Relaxed structures from a DFT study of GaMe3 adsorbed on bare Ir(111)

They can include metastable forms and reference structures, such as a clean host or a free molecule. Learned potentials proposed many of the starting structures, and made any amorphous part.

A slab (C3GaH9Ir64), relaxed in rev-vdW-DF2 with the first 32 atoms held:
77
Lattice="10.9141 0 0 -5.4571 9.4519 0 0 0 28.182" pbc="T T F"
Ir 0 1.575 5.033
Ir 2.729 1.575 5.033
Ir 5.457 1.575 5.033
Ir 8.186 1.575 5.033
Ir -1.364 3.938 5.033
Ir 1.364 3.938 5.033
Ir 4.092 3.938 5.033
Ir 6.821 3.938 5.033
Ir -2.729 6.302 5.033
Ir 0 6.302 5.033
Ir 2.729 6.302 5.033
Ir 5.457 6.302 5.033
Ir -4.092 8.664 5.033
Ir -1.364 8.664 5.033
Ir 1.364 8.664 5.033
Ir 4.092 8.664 5.033
Ir 1.364 0.788 7.26
Ir 4.092 0.788 7.26
Ir 6.821 0.788 7.26
Ir 9.55 0.788 7.26
Ir 0 3.15 7.26
Ir 2.729 3.15 7.26
Ir 5.457 3.15 7.26
Ir 8.186 3.15 7.26
Ir -1.364 5.514 7.26
Ir 1.364 5.514 7.26
Ir 4.092 5.514 7.26
Ir 6.821 5.514 7.26
Ir -2.729 7.877 7.26
Ir 0 7.877 7.26
Ir 2.729 7.877 7.26
Ir 5.457 7.877 7.26
Ir 1.367 2.359 9.448
Ir 4.102 2.36 9.449
Ir 6.83 2.36 9.441
Ir 4.095 7.089 9.438
Ir 8.19 0.003 9.454
Ir -1.361 2.378 9.469
Ir -2.715 4.722 9.489
Ir -0.012 4.721 9.47
Ir 2.735 4.723 9.451
Ir 5.477 4.729 9.465
Ir -4.08 7.074 9.465
Ir -1.36 7.093 9.462
Ir 1.363 7.083 9.452
Ir -5.445 9.449 9.455
Ir -2.715 9.438 9.471
Ir -0.006 9.442 9.471
Ir 0.012 1.559 11.631
Ir 2.732 1.588 11.635
Ir 5.46 1.589 11.628
Ir 8.177 1.569 11.632
Ir 1.388 3.935 11.629
Ir 4.082 3.93 11.643
Ir 0.014 6.301 11.627
Ir 2.727 6.303 11.634
Ir -4.106 8.676 11.639
Ir 1.382 8.661 11.636
Ir 4.089 8.669 11.634
Ir 6.819 3.901 11.686
Ir -2.71 6.318 11.668
Ir 5.418 6.327 11.675
Ir -1.331 3.92 11.779
Ir -1.354 8.665 11.757
Ga 6.754 5.533 13.64
C -1.177 3.838 13.898
C -1.343 8.697 13.882
H 4.727 0.089 14.229
H -0.242 3.347 14.198
H -2.372 8.817 14.248
H 8.888 3.265 14.296
H -1.187 4.861 14.301
H -0.919 7.756 14.259
C 6.823 5.569 15.595
H -3.285 6.243 15.914
H 7.015 4.556 15.972
H 5.862 5.934 15.979

A slab (C3GaH9Ir64), relaxed in vdW-DF2 with the first 32 atoms held:
77
Lattice="11.2731 0 0 -5.6365 9.7628 0 0 0 29.1088" pbc="T T F"
Ir 0 1.627 5.198
Ir 2.818 1.627 5.198
Ir 5.637 1.627 5.198
Ir 8.455 1.627 5.198
Ir -1.409 4.068 5.198
Ir 1.409 4.068 5.198
Ir 4.227 4.068 5.198
Ir 7.045 4.068 5.198
Ir -2.818 6.509 5.198
Ir 0 6.509 5.198
Ir 2.818 6.509 5.198
Ir 5.637 6.509 5.198
Ir -4.227 8.949 5.198
Ir -1.409 8.949 5.198
Ir 1.409 8.949 5.198
Ir 4.227 8.949 5.198
Ir 1.409 0.814 7.499
Ir 4.227 0.814 7.499
Ir 7.045 0.814 7.499
Ir 9.864 0.814 7.499
Ir 0 3.254 7.499
Ir 2.818 3.254 7.499
Ir 5.637 3.254 7.499
Ir 8.455 3.254 7.499
Ir -1.409 5.695 7.499
Ir 1.409 5.695 7.499
Ir 4.227 5.695 7.499
Ir 7.045 5.695 7.499
Ir -2.818 8.136 7.499
Ir 0 8.136 7.499
Ir 2.818 8.136 7.499
Ir 5.637 8.136 7.499
Ir 7.053 2.439 9.743
Ir 4.226 7.324 9.738
Ir 0.01 -0.001 9.759
Ir 8.454 0.006 9.76
Ir 1.407 2.438 9.751
Ir 4.235 2.438 9.753
Ir -1.409 2.464 9.775
Ir -2.805 4.879 9.801
Ir -0.022 4.878 9.777
Ir 2.821 4.88 9.754
Ir 5.658 4.888 9.775
Ir -4.214 7.304 9.775
Ir -1.407 7.33 9.769
Ir 1.402 7.318 9.758
Ir -2.804 9.746 9.777
Ir -0.014 9.752 9.778
Ir 0.009 1.612 12.007
Ir 2.824 1.64 12.012
Ir 5.636 1.647 12.005
Ir 8.442 1.627 12.01
Ir 1.433 4.066 12.005
Ir 4.208 4.059 12.02
Ir 0.008 6.507 12.004
Ir 2.817 6.51 12.012
Ir 1.427 8.946 12.016
Ir -4.245 8.969 12.016
Ir 4.222 8.955 12.012
Ir 7.044 4.02 12.086
Ir -2.795 6.532 12.057
Ir 5.582 6.546 12.075
Ir -1.364 4.043 12.237
Ir -1.399 8.951 12.206
Ga 6.943 5.717 14.066
C -1.231 3.978 14.398
C -1.393 8.973 14.373
H 4.781 0.093 14.715
H -0.297 3.5 14.691
H -0.897 8.072 14.736
H -2.422 9.005 14.731
H 9.202 3.402 14.786
H -1.255 4.996 14.787
C 7.072 5.769 16.064
H -3.506 6.56 16.345
H 7.437 4.807 16.422
H 6.085 5.975 16.474
